Relaxed surfaces of Ni7Pd (Fm-3m)

Miller indices refer to the conventional cell with roughly a = 7.2 Å. A slab's termination, or an adsorbate's site, needn't be the most stable one. Unless it was free, the lattice is the bulk crystal's, which may come from another functional.

A (111) slab (21 Ni and 3 Pd atoms, net moment 18.1 μB), relaxed in r2SCAN with the first 8 atoms held:
24
Lattice="5.0207 0 0 -2.5104 4.3481 0 0 0 24.5285" pbc="T T F"
Ni 0 1.449 11.239
Pd 2.51 1.449 11.239
Ni -1.255 3.623 11.239
Ni 1.255 3.623 11.239
Ni 1.255 0.725 13.289
Ni 3.766 0.725 13.289
Ni 0 2.899 13.289
Ni 2.51 2.899 13.289
Pd 0 2.899 7.054
Ni 1.252 0.723 7.216
Ni 3.768 0.723 7.216
Ni 2.51 2.902 7.216
Ni 0 0 9.215
Ni -1.241 2.182 9.185
Ni 1.241 2.182 9.185
Ni 0 4.332 9.185
Pd 0 0 15.349
Ni -1.251 2.176 15.323
Ni 1.251 2.176 15.323
Ni 0 4.343 15.323
Ni 2.51 1.449 17.315
Ni 0 1.489 17.371
Ni -1.221 3.603 17.371
Ni 1.221 3.603 17.371

A (110) slab (35 Ni and 5 Pd atoms, net moment 29.4 μB), relaxed in r2SCAN:
40
Lattice="5.0207 0 0 0 7.1004 0 0 0 26.8318" pbc="T T F"
Ni 1.286 1.68 7.346
Ni 3.735 1.68 7.346
Pd 0 3.652 8.262
Ni 2.51 3.56 8.441
Ni 2.51 7.025 8.38
Ni 0 7.054 8.465
Ni 1.241 1.811 9.633
Ni 3.78 1.811 9.633
Ni 1.257 5.32 9.654
Ni 3.764 5.32 9.654
Ni 0 0 10.93
Pd 2.51 0.015 10.905
Ni 0 3.565 10.881
Ni 2.51 3.566 10.923
Ni 1.254 1.794 12.15
Ni 3.767 1.794 12.15
Ni 1.257 5.339 12.168
Ni 3.763 5.339 12.168
Ni 0 0.027 13.416
Ni 2.51 0.023 13.416
Ni 2.51 3.543 13.416
Pd 0 3.565 13.416
Ni 1.254 1.794 14.682
Ni 3.767 1.794 14.682
Ni 1.257 5.339 14.664
Ni 3.763 5.339 14.664
Ni 0 0 15.901
Pd 2.51 0.015 15.927
Ni 2.51 3.566 15.909
Ni 0 3.565 15.951
Ni 1.241 1.811 17.199
Ni 3.78 1.811 17.199
Ni 1.257 5.32 17.178
Ni 3.764 5.32 17.178
Ni 2.51 3.56 18.391
Ni 0 7.054 18.367
Ni 2.51 7.025 18.451
Pd 0 3.652 18.569
Ni 1.286 1.68 19.486
Ni 3.735 1.68 19.486

A (100) slab (21 Ni and 3 Pd atoms, net moment 17.4 μB), relaxed in r2SCAN with the first 8 atoms held:
24
Lattice="5.0207 0 0 0 5.0207 0 0 0 23.1555" pbc="T T F"
Pd 0 0 10.69
Ni 2.51 0 10.69
Ni 0 2.51 10.69
Ni 2.51 2.51 10.69
Ni 1.255 1.255 12.465
Ni 3.766 1.255 12.465
Ni 1.255 3.766 12.465
Ni 3.766 3.766 12.465
Pd 2.51 2.51 7.024
Ni 0 0 7.307
Ni 2.51 0 7.277
Ni 0 2.51 7.277
Ni 1.276 1.276 8.908
Ni 3.744 1.276 8.908
Ni 1.276 3.744 8.908
Ni 3.744 3.744 8.908
Ni 0 0 14.174
Ni 2.51 0 14.251
Ni 0 2.51 14.251
Pd 2.51 2.51 14.307
Ni 1.191 1.191 15.951
Ni 3.83 1.191 15.951
Ni 1.191 3.83 15.951
Ni 3.83 3.83 15.951

A (331) slab (49 Ni and 7 Pd atoms, net moment 41.8 μB), relaxed in r2SCAN with the first 20 atoms held:
56
Lattice="5.0207 0 0 2.5104 10.9424 0 0 0 25.6826" pbc="T T F"
Ni 2.51 4.607 11.212
Pd 5.021 4.607 11.212
Ni 3.766 10.079 11.212
Ni 6.276 10.079 11.212
Ni 2.51 1.152 12.027
Ni 5.021 1.152 12.027
Ni 3.766 6.623 12.027
Ni 6.276 6.623 12.027
Ni 1.255 3.168 12.841
Ni 3.766 3.168 12.841
Pd 2.51 8.639 12.841
Ni 5.021 8.639 12.841
Ni 2.51 5.183 13.656
Ni 5.021 5.183 13.656
Ni 3.766 10.654 13.656
Ni 6.276 10.654 13.656
Pd 2.51 1.728 14.47
Ni 5.021 1.728 14.47
Ni 3.766 7.199 14.47
Ni 6.276 7.199 14.47
Ni 2.51 0.035 7.221
Ni 5.021 0.058 7.318
Pd 2.51 7.426 7.862
Ni 1.226 2.046 7.998
Ni 3.794 2.046 7.998
Ni 5.021 7.483 8.097
Ni 3.758 9.448 8.735
Ni 6.283 9.448 8.735
Ni 2.51 3.98 8.821
Ni 5.021 3.976 8.762
Ni 3.756 6.01 9.545
Ni 6.285 6.01 9.545
Pd 2.51 0.522 9.57
Ni 5.021 0.552 9.622
Ni 1.257 2.575 10.41
Ni 3.764 2.575 10.41
Ni 2.51 8.032 10.352
Ni 5.021 8.05 10.432
Ni 1.252 3.784 15.268
Ni 3.769 3.784 15.268
Ni 2.51 9.215 15.3
Ni 5.021 9.21 15.258
Ni 1.241 0.271 16.074
Ni 3.78 0.271 16.074
Ni 2.51 5.805 16.128
Pd 5.021 5.781 16.231
Ni 2.51 2.323 16.899
Ni 5.021 2.313 16.85
Ni 3.764 7.856 16.863
Ni 6.277 7.856 16.863
Ni 1.292 4.19 17.653
Ni 3.728 4.19 17.653
Ni 5.021 9.833 17.662
Pd 2.51 9.836 17.838
Ni 1.286 0.966 18.38
Ni 3.735 0.966 18.38
